Relaxed structures: Fm-3m Pt(100) on Pm-3m BaZrO3(100)

5 cells of Pt(100) on 2 of BaZrO3(100), with [031] along [011]; the film is strained by −4.7% and −4.7% in the plane and +6.3% along its normal. The learned potential PET-MAD placed the film on the substrate, for up to three pairs of terminations. DFT then relaxed up to 6 Å on each side of the interface, with the rest of the substrate held and the rest of the film rigid, and the same atoms of each slab alone.

The interface (Ba10O30Pt30Zr10), relaxed in r2SCAN+rVV10:
80
Lattice="4.1947 4.1947 0 -4.1947 4.1947 0 0 0 44.8" pbc="T T F"
O 2.089 2.092 6.568
O 2.089 6.287 6.568
Ba -4.188 4.197 6.718
Ba 0.007 4.197 6.718
Zr -2.097 2.097 8.609
O -0.001 2.091 8.635
O -2.1 4.192 8.635
O 2.095 4.192 8.635
Zr -2.097 6.291 8.609
O -0.001 6.285 8.635
Ba -4.195 4.194 10.783
Ba 0 4.194 10.783
O -2.098 6.291 10.76
O 2.097 6.29 10.76
Zr -2.097 2.097 12.849
O 0 2.097 12.849
Zr 2.097 2.097 12.849
O -2.097 4.195 12.849
O 2.097 4.195 12.849
O 0 6.292 12.849
Ba 0 0 14.947
O -2.097 2.097 14.947
O 2.097 2.097 14.947
Ba 0 4.195 14.947
Zr -2.097 2.097 17.044
O 0 2.097 17.044
Zr 2.097 2.097 17.044
O -2.097 4.195 17.044
O 2.097 4.195 17.044
O 0 6.292 17.044
Ba 0 0 19.141
O -2.097 2.097 19.141
O 2.097 2.097 19.141
Ba 0 4.195 19.141
O 0 2.076 21.149
O 2.079 4.194 21.144
Zr 2.086 2.105 21.225
Zr 2.104 6.276 21.235
O -2.08 4.194 21.293
O -0.002 6.307 21.291
O -1.929 1.95 23.344
O 1.94 2.283 23.336
Ba -0.005 4.152 23.299
Ba 4.174 4.198 23.307
O -2.174 4.214 25.01
O 0.029 6.177 25.023
Zr -2.001 6.217 25.362
Zr 2.032 6.351 25.396
O 0.031 2.362 25.524
O 2.428 4.223 25.542
Pt -0.281 2.554 27.575
Pt 3.012 4.182 27.557
Pt -2.839 3.377 27.942
Pt 0.492 5.078 27.974
Pt -2.027 5.885 28.061
Pt 0.38 0.89 29.881
Pt 1.266 3.39 29.945
Pt 2.135 5.889 29.935
Pt -1.232 4.193 29.992
Pt -0.389 6.788 29.97
Pt -0.429 2.543 32.043
Pt -2.941 3.399 32.041
Pt 2.937 4.231 32.03
Pt 0.417 5.069 32.034
Pt -2.112 5.913 32.009
Pt 0.41 0.875 34.124
Pt 1.249 3.392 34.124
Pt -1.268 4.231 34.124
Pt 2.088 5.909 34.124
Pt -0.428 6.748 34.124
Pt -0.431 2.551 36.209
Pt -2.947 3.39 36.209
Pt 2.925 4.229 36.209
Pt 0.408 5.068 36.209
Pt -2.108 5.907 36.209
Pt 0.408 0.874 38.251
Pt 1.247 3.391 38.251
Pt -1.27 4.229 38.251
Pt 2.086 5.907 38.251
Pt -0.431 6.746 38.251

The strained slab of Fm-3m Pt(100) alone (Pt30), relaxed in r2SCAN+rVV10:
30
Lattice="4.1947 4.1947 0 -4.1947 4.1947 0 0 0 24" pbc="T T F"
Pt -0.461 2.563 6.813
Pt -2.978 3.402 6.813
Pt 2.894 4.241 6.813
Pt 0.378 5.08 6.813
Pt -2.139 5.919 6.813
Pt 0.379 0.886 8.857
Pt 1.218 3.403 8.857
Pt -1.299 4.241 8.858
Pt 2.057 5.919 8.857
Pt -0.46 6.758 8.857
Pt -0.457 2.564 10.943
Pt -2.974 3.403 10.943
Pt 2.899 4.242 10.943
Pt 0.382 5.081 10.943
Pt -2.135 5.92 10.943
Pt 0.385 0.886 13.036
Pt 1.224 3.403 13.036
Pt -1.293 4.242 13.036
Pt 2.063 5.919 13.036
Pt -0.454 6.758 13.036
Pt -0.456 2.562 15.12
Pt -2.973 3.401 15.12
Pt 2.9 4.24 15.12
Pt 0.383 5.079 15.12
Pt -2.134 5.918 15.12
Pt 0.382 0.884 17.162
Pt 1.221 3.401 17.162
Pt -1.296 4.24 17.162
Pt 2.06 5.918 17.162
Pt -0.457 6.757 17.162

The interface (Ba10O30Pt30Zr10), relaxed in r2SCAN+rVV10:
80
Lattice="4.1947 4.1947 0 -4.1947 4.1947 0 0 0 46.08" pbc="T T F"
O 0.002 2.095 7.077
O -2.094 4.192 7.079
O 2.101 4.192 7.079
Zr -2.099 6.288 7.105
O 0.002 6.289 7.077
Zr 2.095 6.288 7.105
Ba -0.002 4.192 9.012
Ba 4.193 4.192 9.012
O -2.095 2.096 9.088
O -2.095 6.29 9.088
O 0.001 2.095 11.198
Zr 2.095 2.096 11.208
O -2.094 4.194 11.2
O 2.1 4.194 11.2
O 0.001 6.289 11.198
Zr 2.095 6.291 11.208
Ba 0 0 13.283
O -2.097 2.097 13.283
O 2.097 2.097 13.283
Ba 0 4.195 13.283
Zr -2.097 2.097 15.38
O 0 2.097 15.38
Zr 2.097 2.097 15.38
O -2.097 4.195 15.38
O 2.097 4.195 15.38
O 0 6.292 15.38
Ba 0 0 17.478
O -2.097 2.097 17.478
O 2.097 2.097 17.478
Ba 0 4.195 17.478
Zr -2.097 2.097 19.575
O 0 2.097 19.575
Zr 2.097 2.097 19.575
O -2.097 4.195 19.575
O 2.097 4.195 19.575
O 0 6.292 19.575
O 2.087 6.291 21.65
Ba -0.003 4.193 21.657
Ba 4.191 4.195 21.657
O -2.078 6.293 21.687
O 0.017 2.055 23.723
Zr 2.087 2.096 23.748
O -2.063 4.213 23.759
O 2.048 4.174 23.764
O -0.023 6.332 23.798
Zr 2.088 6.293 23.814
O -2.008 2.096 25.779
Ba -0.024 4.179 25.754
Ba 4.164 4.215 25.754
O 2.053 2.09 25.982
Pt 2.049 2.071 28.001
Pt -0.437 2.876 28.737
Pt -2.964 3.788 28.74
Pt 2.846 4.547 28.74
Pt 0.323 5.456 28.741
Pt 0.384 1.229 30.727
Pt 1.196 3.72 30.726
Pt -1.32 4.611 30.726
Pt -0.507 7.103 30.726
Pt 2.036 6.264 30.776
Pt 2.034 2.067 32.819
Pt -0.472 2.9 32.818
Pt -2.993 3.757 32.818
Pt 2.865 4.573 32.818
Pt 0.344 5.431 32.818
Pt 0.354 1.228 34.911
Pt 1.193 3.745 34.911
Pt -1.324 4.584 34.911
Pt 2.032 6.262 34.911
Pt -0.485 7.101 34.911
Pt 2.03 2.065 36.995
Pt -0.487 2.904 36.995
Pt -3.004 3.743 36.995
Pt 2.869 4.582 36.995
Pt 0.352 5.421 36.995
Pt 0.351 1.227 39.038
Pt 1.19 3.743 39.038
Pt -1.327 4.582 39.038
Pt 2.029 6.26 39.038
Pt -0.488 7.099 39.038
